Relaxed structures from a DFT study of N on O's site in amorphous In-Ga-Zn oxide (In:Ga:Zn = 4:2:3)

They can include metastable forms and reference structures, such as a clean host or a free molecule. Learned potentials proposed many of the starting structures, and made any amorphous part.

A periodic cell (Ga16In32NO95Zn24, charge -1), relaxed in HSE06:
168
Lattice="12.9333 0 0 0 12.9333 0 0 0 12.9333" pbc="T T T"
O 10.54 9.848 0.044
Zn 3.608 1.94 0.107
Zn 2.882 4.798 0.23
O 2.024 0.74 0.511
Zn 9.899 1.218 0.548
Ga 11.278 8.183 0.478
O 5.166 0.879 0.724
O 1.321 5.791 0.736
O 0.153 8.707 0.731
Zn 8.808 10.66 0.7
Ga 6.883 1.479 0.842
O 6.963 3.251 1.118
In 11.636 11.459 1.062
O 8.821 5.644 1.329
O 9.71 12.345 1.319
Zn 5.459 4.424 1.36
Zn 1.782 7.57 1.379
O 0.131 2.52 1.55
O 3.709 3.49 1.505
O 6.503 8.279 1.456
In 3.419 10.241 1.459
O 3.637 8.154 1.62
O 11.722 4.958 1.904
O 9.82 2.561 2.027
O 10.559 7.77 2.136
Zn 1.078 0.878 2.227
Ga 11.547 3.147 2.261
Zn 7.514 6.87 2.265
O 5.195 10.876 2.319
Zn 5.24 12.803 2.329
Ga 10.317 6.008 2.401
O 7.196 0.653 2.514
Zn 0.579 5.399 2.522
O 8.168 10.502 2.501
O 12.623 12.578 2.465
In 8.191 3.93 2.639
O 6.519 5.308 2.822
Ga 6.578 9.537 2.773
Zn 0.177 9.103 2.879
O 1.966 10.167 2.937
O 11.313 10.263 2.852
Ga 8.416 12.299 3.009
O 0.947 7.229 3.199
In 3.157 3.371 3.49
Zn 4.019 8.006 3.693
O 7.929 8.127 3.724
In 9.801 9.038 3.705
O 1.968 1.657 3.759
O 9.608 5.256 3.936
O 11.663 2.716 4.036
O 1.382 4.391 3.986
O 3.766 6.037 3.974
O 9.838 12.813 4.082
O 4.796 0.251 4.193
O 5.065 3.246 4.189
In 12.036 11.754 4.274
Zn 6.261 1.659 4.377
O 8.023 2.807 4.449
O 5.577 9.237 4.365
In 9.897 1.889 4.516
Zn 0.491 2.706 4.697
In 5.51 5.167 4.651
O 7.435 11.951 4.733
O 12.852 9.739 4.812
O 10.89 7.574 4.924
In 1.919 6.344 4.972
In 1.925 10.201 5.067
In 5.506 11.31 5.078
In 2.873 0.429 5.243
O 1.018 12.269 5.241
O 2.927 8.315 5.336
Zn 6.936 8.086 5.431
Ga 10.285 5.936 5.537
O 9.497 9.866 5.63
O 3.519 11.371 5.718
O 6.512 6.29 5.921
Ga 12.168 8.468 5.914
In 9.207 11.862 5.969
O 3.277 2.242 6.138
O 11.304 12.303 6.151
O 0.519 7.233 6.261
O 6.356 1.799 6.392
O 11.509 4.869 6.396
O 0.134 1.995 6.539
O 9.76 2.107 6.616
Zn 7.96 2.962 6.555
O 2.003 4.934 6.726
O 9.333 6.593 7.042
Ga 4.797 2.561 7.12
In 0.143 12.816 7.128
Zn 1.7 2.988 7.17
O 7.225 8.88 7.188
O 4.783 4.407 7.338
Zn 2.812 8.375 7.308
O 1.605 10.011 7.344
O 5.59 11.458 7.296
In 9.431 8.725 7.39
In 11.471 3.054 7.523
O 11.537 9.121 7.494
Zn 6.535 0.208 7.614
O 2.222 0.186 7.702
Zn 6.459 5.553 7.69
In 0.151 5.795 7.656
O 8.379 12.554 7.695
In 3.247 11.31 7.897
O 7.642 4.075 8.045
Ga 5.953 9.814 8.092
Ga 3.273 5.085 8.174
Zn 9.5 0.987 8.357
O 2.42 6.86 8.389
O 4.131 9.452 8.41
O 4.975 1.295 8.534
O 0.133 3.969 8.648
Ga 9.931 5.774 8.618
O 11.558 6.583 8.841
In 0.099 9.777 8.821
O 2.662 3.133 8.853
O 10.127 3.957 8.94
O 12.661 11.819 8.913
O 11.192 1.514 9.174
O 5.89 6.58 9.189
O 9.121 8.858 9.439
In 2.86 1.138 9.475
O 8.133 1.679 9.756
Ga 8.101 3.694 9.819
O 8.69 6.05 9.948
O 6.376 9.642 9.858
In 7.399 7.761 9.968
O 3.357 5.299 10.086
O 3.078 11.712 10.057
O 1.613 8.987 10.25
In 1.417 4.176 10.329
Ga 2.376 7.116 10.26
In 5.847 1.606 10.423
In 11.948 12.911 10.535
O 6.341 3.632 10.595
Zn 11.89 7.257 10.565
O 11.918 9.281 10.572
O 9.914 12.161 10.598
O 1.006 0.951 10.732
In 10.877 3.041 10.718
In 3.598 9.773 10.74
O 6.651 12.511 10.694
O 0.833 6.243 10.786
Ga 8.389 0.195 10.942
In 5.341 5.458 10.86
In 9.972 10.068 10.871
O 3.99 1.284 11.199
O 3.808 7.758 11.28
Ga 6.467 10.766 11.322
O 9.11 3.844 11.448
O 12.544 3.869 11.579
O 6.961 6.86 11.853
Zn 0.535 9.659 11.925
O 8.123 10.366 11.929
In 1.964 12.338 11.861
O 11.346 1.417 12.11
O 2.237 3.337 12.059
In 9.024 5.847 12.1
O 12.786 11.641 12.169
N 11.004 6.735 12.254
O 5.096 10.006 12.271
In 0.525 2.164 12.512
O 8.176 1.019 12.564
Zn 12.632 5.597 12.551
O 2.412 10.457 12.597
O 4.691 5.607 12.887
In 5.168 7.772 12.93
